Relaxed crystal structures

Li2Te2O5 (P21/c), relaxed in r2SCAN+rVV10:
{"group": "P2_1/c", "cell": {"a": 10.273, "b": 4.66, "c": 12.115, "beta": 123.03}, "sites": [["Li", "4e", 0.0749, 0.2129, 0.4883], ["Li", "4e", 0.0767, 0.6952, 0.8266], ["Te", "4e", 0.3065, 0.1873, 0.8773], ["Te", "4e", 0.3065, 0.6901, 0.6526], ["O", "4e", 0.1105, 0.2261, 0.3427], ["O", "4e", 0.1125, 0.7156, 0.0069], ["O", "4e", 0.2402, 0.6746, 0.2913], ["O", "4e", 0.244, 0.1769, 0.1727], ["O", "4e", 0.3832, 0.5084, 0.5476]]}

Li2WO3(TeO3) (R3), relaxed in r2SCAN+rVV10:
{"group": "R3", "cell": {"a": 5.132, "c": 15.259}, "sites": [["W", "3a", 0, 0, 0], ["Te", "3a", 0, 0, 0.5176], ["Li", "3a", 0, 0, 0.2987], ["Li", "3a", 0, 0, 0.7748], ["O", "9b", 0.9981, 0.3098, 0.0523], ["O", "9b", 0.647, 0.9639, 0.5722]]}

Li2MoO3(TeO3) (R3), relaxed in r2SCAN+rVV10:
{"group": "R3", "cell": {"a": 5.138, "c": 15.117}, "sites": [["Mo", "3a", 0, 0, 0], ["Te", "3a", 0, 0, 0.5144], ["Li", "3a", 0, 0, 0.2903], ["Li", "3a", 0, 0, 0.7836], ["O", "9b", 0.9928, 0.3062, 0.05], ["O", "9b", 0.6461, 0.964, 0.5677]]}

Li2WO3(TeO3) (P3), relaxed in r2SCAN+rVV10:
{"group": "P3", "cell": {"a": 5.135, "c": 4.897}, "sites": [["W", "1b", "1/3", "2/3", 0.288], ["Te", "1c", "2/3", "1/3", 0.8194], ["Li", "1a", 0, 0, 0.2158], ["Li", "1a", 0, 0, 0.7069], ["O", "3d", 0.2706, 0.3366, 0.462], ["O", "3d", 0.345, 0.9974, 0.0042]]}

Li2MoO3(TeO3) (P-3), relaxed in r2SCAN+rVV10:
{"group": "P-3", "cell": {"a": 5.032, "c": 11.067}, "sites": [["Mo", "2c", 0, 0, 0.1779], ["Te", "2d", "1/3", "2/3", 0.3864], ["Li", "2d", "1/3", "2/3", 0.7707], ["Li", "2d", "1/3", "2/3", 0.0176], ["O", "6g", 0.3256, 0.0219, 0.11], ["O", "6g", 0.3106, 0.3217, 0.3131]]}

LiSc(TeO3)2 (R3), relaxed in r2SCAN:
{"group": "R3", "cell": {"a": 5.576, "c": 17.69}, "sites": [["Te", "3a", 0, 0, 0], ["Te", "3a", 0, 0, 0.5333], ["Sc", "3a", 0, 0, 0.3185], ["Li", "3a", 0, 0, 0.7131], ["O", "9b", 1.0404, 0.3192, 0.0513], ["O", "9b", 0.7566, 0.0751, 0.5875]]}

LiNbTeO5 (P21), relaxed in r2SCAN:
{"group": "P2_1", "cell": {"a": 5.572, "b": 5.068, "c": 7.863, "beta": 99.03}, "sites": [["Nb", "2a", 0.2457, 0.03, -0.0289], ["Te", "2a", 0.6328, 0.0647, 0.3574], ["Li", "2a", 0.2769, 0.569, 0.2256], ["O", "2a", 0.339, 0.1844, 0.2268], ["O", "2a", 0.7973, 0.3598, 0.2459], ["O", "2a", 0.5056, 0.2485, 0.9177], ["O", "2a", 0.9857, 0.2648, 0.9289], ["O", "2a", 0.6191, 0.2519, 0.5604]]}

Li2WO3(TeO3) (P31c), relaxed in r2SCAN+rVV10:
{"group": "P31c", "cell": {"a": 5.111, "c": 10.722}, "sites": [["W", "2a", 0, 0, 0], ["Te", "2b", "1/3", "2/3", 0.7893], ["Li", "2b", "1/3", "2/3", 0.4645], ["Li", "2b", "1/3", "2/3", 0.1207], ["O", "6c", 0.315, 1.0106, 0.0763], ["O", "6c", 0.3091, 0.3245, 0.8704]]}

LiGa(TeO3)2 (P21/c), relaxed in r2SCAN:
{"group": "P2_1/n", "cell": {"a": 5.245, "b": 6.034, "c": 7.569, "beta": 88.69}, "sites": [["Ga", "2b", 0.5, 0, 0], ["Li", "2c", 0, 0.5, 0], ["Te", "4e", 0.9857, 0.9895, 0.2501], ["O", "4e", 0.3404, 0.0585, 0.2352], ["O", "4e", 0.8351, 0.1587, 0.062], ["O", "4e", 0.8783, 0.2004, 0.4281]]}

LiBi(TeO3)2 (Pc), relaxed in r2SCAN:
{"group": "Pn", "cell": {"a": 5.578, "b": 6.813, "c": 8.342, "beta": 90.13}, "sites": [["Bi", "2a", 0.515, 0.7493, 0.008], ["Li", "2a", 0.0226, 0.1292, -0.0141], ["Te", "2a", 1.0026, 0.7566, 0.2809], ["Te", "2a", 0.0247, 0.7534, 0.7349], ["O", "2a", 0.3233, 0.8362, 0.2914], ["O", "2a", 0.703, 0.6831, 0.7771], ["O", "2a", 0.9021, 0.9108, 0.1038], ["O", "2a", 0.1815, 0.6177, 0.9024], ["O", "2a", 0.8635, 0.9248, 0.437], ["O", "2a", 0.0948, 0.5694, 0.5738]]}

Li2TiTeO6 (R3), relaxed in r2SCAN+rVV10:
{"group": "R3", "cell": {"a": 5.031, "c": 13.354}, "sites": [["Ti", "3a", 0, 0, 0], ["Te", "3a", 0, 0, 0.4962], ["Li", "3a", 0, 0, 0.2785], ["Li", "3a", 0, 0, 0.7873], ["O", "9b", 0.0487, 0.3469, 0.0724], ["O", "9b", 0.6595, 0.9556, 0.5703]]}
